Relaxed structures: SrZr0.75Sn0.25O3/Ba0.5Sr0.5HfO3 on LaInO3(001)

Each layer is strained to the substrate's lattice, and an alloy is one ordered cell. In a superlattice, the layers' middles were held while the interfaces relaxed.

Bulk SrZr0.75Sn0.25O3, strained in its (001) plane, started from a⁻a⁻c⁻ tilts (SrZr0.75Sn0.25O3), relaxed in r2SCAN:
{"group": "P-1", "cell": {"a": 5.839, "b": 5.839, "c": 8.14, "alpha": 90.03, "beta": 90.04, "gamma": 90.0}, "sites": [["O", "2i", 0.0171, 0.0731, 0.7496], ["O", "2i", 0.2155, 0.7154, 0.9627], ["O", "2i", 0.2256, 0.7226, 0.5375], ["O", "2i", 0.2771, 0.226, 0.4614], ["O", "2i", 0.2849, 0.2156, 0.038], ["O", "2i", 0.4849, 0.5724, 0.2522], ["Sn", "1h", 0.5, 0.5, 0.5], ["Sr", "2i", 0.0268, 0.4951, 0.2522], ["Sr", "2i", 0.474, 0.9936, 0.7483], ["Zr", "1a", 0, 0, 0], ["Zr", "1b", 0, 0, 0.5], ["Zr", "1e", 0.5, 0.5, 0]]}

A superlattice of the two layers (5 Ba, 11 Hf, 72 O, 3 Sn, 19 Sr and 10 Zr atoms), relaxed in r2SCAN:
120
Lattice="5.839 0 0 0 5.839 0 0.0121 0.0177 49.2072" pbc="T T T"
O 4.244 1.306 0.145
O 4.598 4.185 0.306
O 0.23 0.157 2.07
Sr 0.003 2.832 2.112
O 2.598 2.848 2.066
Ba 2.943 5.796 2.064
O 4.478 4.264 3.87
O 4.302 1.384 4.056
Hf 2.905 2.918 4.136
Hf 5.838 5.823 4.136
O 1.523 4.443 4.222
O 1.344 1.56 4.409
Ba 2.894 0.029 6.205
Sr 5.806 2.962 6.207
O 3.171 3.05 6.204
O 5.652 5.626 6.207
O 1.334 1.585 8
O 4.287 1.368 8.275
Hf 2.919 2.919 8.274
O 1.552 4.471 8.272
Hf 5.839 5.839 8.274
O 4.505 4.254 8.547
O 0.16 0.234 10.342
O 2.684 2.761 10.342
Sr 0.039 2.88 10.342
Ba 2.948 5.811 10.342
O 4.505 4.254 12.137
O 4.287 1.368 12.409
Hf 2.92 2.92 12.41
O 1.552 4.471 12.412
Hf 5.839 5.839 12.41
O 1.334 1.585 12.684
Ba 2.891 0.028 14.479
Sr 5.8 2.959 14.479
O 3.155 3.078 14.479
O 5.679 5.605 14.479
O 1.336 1.575 16.277
O 1.542 4.462 16.487
O 4.298 1.38 16.611
Hf 2.905 2.922 16.552
Hf 5.842 5.825 16.55
O 4.491 4.258 16.817
O 0.228 0.166 18.618
O 2.61 2.846 18.625
Sr 5.842 2.837 18.583
Ba 2.95 5.799 18.625
O 4.563 4.223 20.384
O 4.282 1.354 20.534
Hf 0.007 0.017 20.695
Hf 2.949 2.934 20.695
O 1.619 4.531 20.92
O 1.357 1.591 20.983
Sr 2.905 0.146 22.73
O 3.319 2.9 22.733
Sr 0.027 3.054 22.691
O 5.444 5.711 22.719
O 1.254 1.676 24.45
O 1.673 4.599 24.492
Zr 2.918 2.923 24.783
Zr 0.007 5.835 24.77
O 4.17 1.255 25.049
O 4.584 4.182 25.096
O 0.424 0.12 26.812
Sr 5.805 2.77 26.828
O 2.501 3.004 26.839
Sr 2.953 5.685 26.829
O 4.221 1.32 28.549
O 4.526 4.224 28.537
Sn 2.924 2.924 28.854
Zr 5.843 5.846 28.851
O 1.322 1.625 29.17
O 1.626 4.53 29.152
Sr 2.895 0.162 30.871
O 3.346 2.839 30.872
Sr 0.042 3.078 30.875
O 5.419 5.745 30.886
O 1.263 1.67 32.618
O 1.666 4.588 32.624
Zr 2.924 2.926 32.927
Zr 5.844 5.846 32.927
O 4.182 1.265 33.231
O 4.585 4.182 33.237
O 0.432 0.108 34.965
Sr 5.808 2.776 34.976
O 2.502 3.016 34.98
Sr 2.953 5.69 34.98
O 4.225 1.326 36.692
O 4.526 4.23 36.683
Sn 2.926 2.929 36.997
Zr 5.846 5.849 36.997
O 1.326 1.628 37.311
O 1.627 4.532 37.302
Sr 2.899 0.168 39.014
O 3.35 2.842 39.014
Sr 0.045 3.082 39.018
O 5.42 5.75 39.029
O 1.267 1.675 40.753
O 1.671 4.594 40.768
Zr 2.928 2.931 41.065
Zr 5.847 5.852 41.068
O 4.185 1.27 41.369
O 4.59 4.187 41.378
O 0.432 0.128 43.107
Sr 5.811 2.78 43.12
O 2.506 3.009 43.117
Sr 2.956 5.7 43.122
O 4.53 4.237 44.81
O 4.221 1.327 44.86
Sn 2.925 2.939 45.13
Zr 0.012 5.848 45.14
O 1.634 4.545 45.42
O 1.324 1.637 45.461
Sr 2.911 0.17 47.15
O 3.331 2.908 47.14
Sr 0.045 3.069 47.187
O 5.454 5.721 47.179
O 1.328 1.624 48.914
O 1.649 4.576 48.962
Hf 0.016 0.03 49.2
Zr 2.959 2.952 49.192
